Relaxed structures from a DFT study of Si3Ge (P-4m2) with N on 12.5% of the Ge sites (1.5×10²¹ cm⁻³); ordered alloy, periodic array of neutral dopants, at the undoped r2SCAN lattice

They can include metastable forms, forms that only their symmetry keeps from distorting, and reference structures, such as a clean host or a free molecule. Many lattices were held, and may come from another functional.

A doped cell (7 Ge, 1 N and 24 Si atoms, net moment 1 μB), relaxed in r2SCAN on the undoped crystal's lattice:
32
Lattice="0 7.7711 5.4926 7.7711 0 -5.4926 0 7.7711 -5.4926" pbc="T T T"
Si 5.802 5.833 -8.221
Si 5.764 7.782 -6.905
Ge 3.742 7.791 -5.493
Ge 3.906 11.654 -5.48
Si 3.863 1.929 -4.069
Si 3.915 5.872 -4.053
Si 3.908 9.7 -4.069
Si 3.856 13.643 -4.053
Si 0 5.729 -3.996
Si 5.882 1.877 -2.867
Si 1.889 9.648 -2.867
Si 1.91 1.949 -2.724
Si 1.969 5.833 -2.728
Si 5.913 5.904 -2.667
Si 5.861 9.72 -2.724
Si 5.864 3.866 -1.46
Si 1.907 11.637 -1.46
Si 1.953 3.893 -1.396
Si 2.007 7.782 -1.413
Si 5.818 11.664 -1.396
Si 6.184 7.896 -1.241
Ge 0 3.851 -0.016
Ge 0 7.759 -0.013
Ge 4.029 7.791 -0.001
Ge 0 11.655 -0.023
Ge 3.865 11.654 0.013
Si 0 1.693 1.052
Si 0 5.8 1.395
Si 0 9.72 1.39
Si 1.858 5.904 2.826
Si 1.587 7.896 4.252
N 0 8.233 5.149

A doped cell (Ge7Si24N), relaxed in r2SCAN on the undoped crystal's lattice:
{"group": "I-42m", "cell": {"a": 10.99, "c": 10.985}, "sites": [["Ge", "2b", 0, 0, 0.5], ["Ge", "4c", 0, 0.5, 0], ["Ge", "8i", 0.2435, 0.2435, 0.9989], ["N", "2a", 0, 0, 0], ["Si", "8i", 0.1063, 0.1063, 0.1097], ["Si", "8i", 0.1283, 0.1283, 0.6278], ["Si", "16j", 0.0014, 0.2439, 0.7561], ["Si", "16j", 0.125, 0.3718, 0.369]]}
